Relaxed structures: R-3m CdCl2(0001) on R-3m RbHoSe2(10-14)

12 cells of CdCl2(0001) on 4 of RbHoSe2(10-14), with [14-50] along [3-2-1-1]; the film is strained by +1.8% and −0.9% in the plane and −0.2% along its normal. The learned potential PET-MAD placed the film on the substrate, for up to three pairs of terminations. DFT then relaxed up to 6 Å on each side of the interface, with the rest of the substrate held and the rest of the film rigid, and the same atoms of each slab alone.

The interface (48 Cd, 96 Cl, 24 Ho, 24 Rb and 48 Se atoms), relaxed in r2SCAN+rVV10:
240
Lattice="4.1762 9.2543 0 -12.5285 9.2543 0 0 0 53.76" pbc="T T F"
Rb -10.435 8.978 7.149
Rb -6.259 8.978 7.149
Rb -2.083 8.978 7.149
Rb 2.093 8.978 7.149
Se 0.001 2.468 7.159
Se -8.351 11.723 7.159
Se -4.175 11.723 7.159
Se 0.001 11.723 7.159
Ho -2.09 4.283 7.646
Se -8.353 6.285 7.609
Se -4.177 6.285 7.609
Se 0 6.285 7.609
Ho -10.442 13.538 7.646
Ho -6.266 13.538 7.646
Ho -2.09 13.538 7.646
Se -8.353 15.54 7.609
Se -2.089 4.351 10.406
Se -10.441 13.605 10.406
Se -6.265 13.605 10.406
Se -2.089 13.605 10.406
Rb 0.001 1.654 10.475
Ho -8.354 6.362 10.492
Ho -4.178 6.362 10.492
Ho -0.002 6.362 10.492
Rb -8.352 10.908 10.475
Rb -4.176 10.908 10.475
Rb 0.001 10.908 10.475
Ho -8.354 15.617 10.492
Se -10.442 8.289 10.701
Se -6.266 8.289 10.701
Se -2.089 8.289 10.701
Se 2.087 8.289 10.701
Se -8.352 6.275 13.403
Se -4.176 6.275 13.403
Se 0 6.275 13.403
Se -8.352 15.529 13.403
Rb -2.088 3.6 13.623
Ho -10.441 8.228 13.623
Ho -6.264 8.228 13.623
Ho -2.088 8.228 13.623
Ho 2.088 8.228 13.623
Rb -10.441 12.855 13.623
Rb -6.264 12.855 13.623
Rb -2.088 12.855 13.623
Se 0 0.926 13.843
Se -8.352 10.18 13.843
Se -4.176 10.18 13.843
Se 0 10.18 13.843
Se -10.441 8.159 16.49
Se -6.264 8.159 16.49
Se -2.088 8.159 16.49
Se 2.088 8.16 16.49
Ho 0 0.858 16.71
Rb -4.176 5.485 16.71
Rb 0 5.485 16.71
Ho -8.352 10.112 16.71
Ho -4.176 10.112 16.71
Ho 0 10.112 16.71
Rb -8.352 14.739 16.71
Rb -4.176 14.739 16.71
Se -2.088 2.811 16.93
Se -10.441 12.065 16.93
Se -6.264 12.065 16.93
Se -2.088 12.065 16.93
Se -0.002 0.785 19.607
Se -8.355 10.043 19.61
Se -4.172 10.045 19.61
Se -0.001 10.043 19.592
Ho -2.084 2.705 19.808
Rb -6.257 7.416 19.81
Rb -2.102 7.405 19.834
Rb 2.09 7.4 19.8
Ho -6.263 11.948 19.811
Ho -10.446 11.954 19.807
Ho -2.088 11.961 19.803
Rb -6.261 16.669 19.837
Se -4.172 4.688 19.912
Se -0.004 4.693 19.916
Se -8.35 13.944 19.901
Se -4.179 13.949 19.9
Ho -4.172 4.741 22.643
Ho -8.356 14.001 22.618
Ho -4.169 14.017 22.618
Se -2.083 2.763 22.68
Ho -0.008 4.749 22.65
Se -10.447 12.026 22.676
Se -6.261 12.032 22.685
Se -2.092 12.035 22.677
Rb -0.004 9.33 23.003
Se -6.243 6.578 23.054
Se -2.095 6.555 23.128
Se 2.075 6.56 23.066
Se -6.265 15.801 23.13
Rb 0.008 0.063 23.195
Rb -8.356 9.338 23.254
Rb -4.184 9.358 23.279
Cl -3.943 3.679 26.194
Cl -0.321 5.157 26.223
Cl -0.718 1.32 26.339
Cl -3.612 7.614 26.328
Cl -0.079 9.08 26.314
Cl -3.228 11.348 26.345
Cl -7.091 5.976 26.418
Cl -10.147 8.365 26.441
Cl -6.687 9.823 26.377
Cl -9.738 12.147 26.414
Cl -6.336 13.675 26.419
Cl -9.344 16.031 26.442
Cd -2.601 5.486 27.523
Cd 0.545 3.17 27.749
Cd 0.907 7.003 27.68
Cd 1.216 10.9 27.693
Cd -1.931 13.19 27.742
Cd -5.765 7.763 27.832
Cd -2.289 9.327 27.824
Cd -5.4 11.644 27.815
Cd -5.066 15.492 27.829
Cd -8.877 10.112 27.901
Cd -8.509 13.959 27.884
Cd -8.173 17.822 27.925
Cl -1.715 3.467 29.072
Cl -4.739 5.699 29.128
Cl -1.323 7.218 29.074
Cl -0.97 11.151 29.148
Cl 1.771 4.988 29.207
Cl 2.074 8.855 29.183
Cl -4.486 9.592 29.241
Cl -4.097 13.417 29.24
Cl -7.943 8.049 29.268
Cl -11.118 10.42 29.274
Cl -7.583 11.896 29.286
Cl -7.212 15.763 29.302
Cl 0.531 3.117 32.146
Cl -2.601 5.431 32.146
Cl 0.879 6.973 32.146
Cl -5.733 7.744 32.146
Cl -2.253 9.287 32.146
Cl -8.865 10.058 32.146
Cl 1.227 10.829 32.146
Cl -5.385 11.6 32.146
Cl -1.905 13.143 32.146
Cl -8.517 13.914 32.146
Cl -5.037 15.456 32.146
Cl -8.169 17.77 32.146
Cd -1.674 3.381 33.578
Cd 1.806 4.923 33.578
Cd -4.806 5.694 33.578
Cd -1.326 7.236 33.578
Cd -7.938 8.008 33.578
Cd 2.154 8.779 33.578
Cd -4.458 9.55 33.578
Cd -11.07 10.321 33.578
Cd -0.978 11.092 33.578
Cd -7.59 11.864 33.578
Cd -4.11 13.406 33.578
Cd -7.242 15.72 33.578
Cl -0.746 1.33 35.01
Cl -3.878 3.644 35.01
Cl -0.398 5.186 35.01
Cl -7.01 5.957 35.01
Cl -3.53 7.5 35.01
Cl -10.143 8.271 35.01
Cl -0.05 9.042 35.01
Cl -6.662 9.813 35.01
Cl -3.182 11.356 35.01
Cl -9.795 12.127 35.01
Cl -6.314 13.669 35.01
Cl -9.447 15.983 35.01
Cl -1.673 3.374 37.928
Cl 1.807 4.917 37.928
Cl -4.805 5.688 37.928
Cl -1.325 7.23 37.928
Cl -7.937 8.001 37.928
Cl 2.155 8.773 37.928
Cl -4.457 9.544 37.928
Cl -11.069 10.315 37.928
Cl -0.977 11.086 37.928
Cl -7.589 11.857 37.928
Cl -4.109 13.4 37.928
Cl -7.241 15.713 37.928
Cd -0.746 1.324 39.36
Cd -3.878 3.638 39.36
Cd -0.398 5.18 39.36
Cd -7.01 5.951 39.36
Cd -3.53 7.494 39.36
Cd -10.142 8.265 39.36
Cd -0.05 9.036 39.36
Cd -6.662 9.807 39.36
Cd -3.182 11.349 39.36
Cd -9.794 12.121 39.36
Cd -6.314 13.663 39.36
Cd -9.446 15.977 39.36
Cl 0.53 3.13 40.792
Cl -2.602 5.443 40.792
Cl 0.878 6.986 40.792
Cl -5.734 7.757 40.792
Cl -2.254 9.299 40.792
Cl -8.867 10.071 40.792
Cl 1.226 10.842 40.792
Cl -5.386 11.613 40.792
Cl -1.906 13.155 40.792
Cl -8.518 13.927 40.792
Cl -5.038 15.469 40.792
Cl -8.171 17.782 40.792
Cl -0.74 1.282 43.748
Cl -3.872 3.595 43.748
Cl -0.392 5.138 43.748
Cl -7.004 5.909 43.748
Cl -3.524 7.451 43.748
Cl -10.137 8.223 43.748
Cl -0.044 8.994 43.748
Cl -6.656 9.765 43.748
Cl -3.176 11.307 43.748
Cl -9.789 12.078 43.748
Cl -6.308 13.621 43.748
Cl -9.441 15.934 43.748
Cd 0.536 3.086 45.176
Cd -2.596 5.4 45.176
Cd 0.884 6.942 45.176
Cd -5.729 7.713 45.176
Cd -2.248 9.256 45.176
Cd -8.861 10.027 45.176
Cd 1.232 10.798 45.176
Cd -5.38 11.569 45.176
Cd -1.9 13.112 45.176
Cd -8.513 13.883 45.176
Cd -5.032 15.425 45.176
Cd -8.165 17.739 45.176
Cl -1.669 3.346 46.611
Cl 1.811 4.888 46.611
Cl -4.801 5.66 46.611
Cl -1.321 7.202 46.611
Cl -7.933 7.973 46.611
Cl 2.159 8.744 46.611
Cl -4.453 9.515 46.611
Cl -11.066 10.287 46.611
Cl -0.973 11.058 46.611
Cl -7.585 11.829 46.611
Cl -4.105 13.372 46.611
Cl -7.237 15.685 46.611

The strained slab of R-3m CdCl2(0001) alone (48 Cd and 96 Cl atoms), relaxed in r2SCAN+rVV10:
144
Lattice="4.1762 9.2543 0 -12.5285 9.2543 0 0 0 33.6" pbc="T T F"
Cl -0.757 1.351 6.66
Cl -3.889 3.664 6.66
Cl -0.409 5.207 6.66
Cl -7.021 5.978 6.66
Cl -3.541 7.52 6.66
Cl -10.153 8.291 6.66
Cl -0.061 9.063 6.66
Cl -6.673 9.834 6.66
Cl -3.193 11.376 6.66
Cl -9.805 12.147 6.66
Cl -6.325 13.69 6.66
Cl -9.457 16.003 6.66
Cd 0.521 3.154 8.094
Cd -2.611 5.468 8.094
Cd 0.869 7.01 8.094
Cd -5.743 7.781 8.094
Cd -2.263 9.324 8.094
Cd -8.875 10.095 8.094
Cd 1.217 10.866 8.094
Cd -5.395 11.637 8.094
Cd -1.915 13.18 8.094
Cd -8.527 13.951 8.094
Cd -5.047 15.493 8.094
Cd -8.179 17.807 8.094
Cl -1.682 3.416 9.521
Cl 1.798 4.959 9.521
Cl -4.814 5.73 9.521
Cl -1.334 7.272 9.521
Cl -7.946 8.043 9.521
Cl 2.146 8.815 9.521
Cl -4.466 9.586 9.521
Cl -11.078 10.357 9.521
Cl -0.986 11.128 9.521
Cl -7.598 11.899 9.521
Cl -4.118 13.442 9.521
Cl -7.25 15.755 9.521
Cl 0.53 3.113 12.476
Cl -2.602 5.426 12.476
Cl 0.878 6.969 12.476
Cl -5.734 7.74 12.476
Cl -2.254 9.282 12.476
Cl -8.867 10.053 12.476
Cl 1.226 10.825 12.476
Cl -5.386 11.596 12.476
Cl -1.906 13.138 12.476
Cl -8.518 13.909 12.476
Cl -5.038 15.452 12.476
Cl -8.171 17.765 12.476
Cd -1.675 3.376 13.908
Cd 1.805 4.919 13.908
Cd -4.807 5.69 13.908
Cd -1.327 7.232 13.908
Cd -7.939 8.003 13.908
Cd 2.153 8.775 13.908
Cd -4.459 9.546 13.908
Cd -11.071 10.317 13.908
Cd -0.979 11.088 13.908
Cd -7.591 11.859 13.908
Cd -4.111 13.402 13.908
Cd -7.243 15.715 13.908
Cl -0.747 1.326 15.34
Cl -3.879 3.64 15.34
Cl -0.399 5.182 15.34
Cl -7.012 5.953 15.34
Cl -3.531 7.496 15.34
Cl -10.144 8.267 15.34
Cl -0.051 9.038 15.34
Cl -6.664 9.809 15.34
Cl -3.183 11.352 15.34
Cl -9.796 12.123 15.34
Cl -6.316 13.665 15.34
Cl -9.448 15.979 15.34
Cl -1.674 3.37 18.257
Cl 1.806 4.912 18.257
Cl -4.806 5.683 18.257
Cl -1.326 7.226 18.257
Cl -7.939 7.997 18.257
Cl 2.154 8.768 18.257
Cl -4.458 9.539 18.257
Cl -11.071 10.311 18.257
Cl -0.978 11.082 18.257
Cl -7.591 11.853 18.257
Cl -4.11 13.395 18.257
Cl -7.242 15.709 18.257
Cd -0.747 1.32 19.689
Cd -3.879 3.633 19.689
Cd -0.399 5.176 19.689
Cd -7.011 5.947 19.689
Cd -3.531 7.489 19.689
Cd -10.143 8.26 19.689
Cd -0.051 9.032 19.689
Cd -6.663 9.803 19.689
Cd -3.183 11.345 19.689
Cd -9.795 12.116 19.689
Cd -6.315 13.659 19.689
Cd -9.447 15.972 19.689
Cl 0.529 3.126 21.122
Cl -2.603 5.439 21.122
Cl 0.877 6.982 21.122
Cl -5.736 7.753 21.122
Cl -2.255 9.295 21.122
Cl -8.868 10.066 21.122
Cl 1.225 10.837 21.122
Cl -5.388 11.609 21.122
Cl -1.907 13.151 21.122
Cl -8.52 13.922 21.122
Cl -5.04 15.465 21.122
Cl -8.172 17.778 21.122
Cl -0.741 1.278 24.078
Cl -3.873 3.591 24.078
Cl -0.393 5.133 24.078
Cl -7.005 5.905 24.078
Cl -3.525 7.447 24.078
Cl -10.138 8.218 24.078
Cl -0.045 8.989 24.078
Cl -6.657 9.761 24.078
Cl -3.177 11.303 24.078
Cl -9.79 12.074 24.078
Cl -6.309 13.617 24.078
Cl -9.442 15.93 24.078
Cd 0.535 3.082 25.505
Cd -2.597 5.395 25.505
Cd 0.883 6.938 25.505
Cd -5.73 7.709 25.505
Cd -2.249 9.251 25.505
Cd -8.862 10.023 25.505
Cd 1.231 10.794 25.505
Cd -5.382 11.565 25.505
Cd -1.901 13.107 25.505
Cd -8.514 13.878 25.505
Cd -5.034 15.421 25.505
Cd -8.166 17.734 25.505
Cl -1.67 3.342 26.94
Cl 1.81 4.884 26.94
Cl -4.802 5.655 26.94
Cl -1.322 7.198 26.94
Cl -7.934 7.969 26.94
Cl 2.158 8.74 26.94
Cl -4.454 9.511 26.94
Cl -11.067 10.282 26.94
Cl -0.974 11.054 26.94
Cl -7.587 11.825 26.94
Cl -4.106 13.367 26.94
Cl -7.239 15.681 26.94
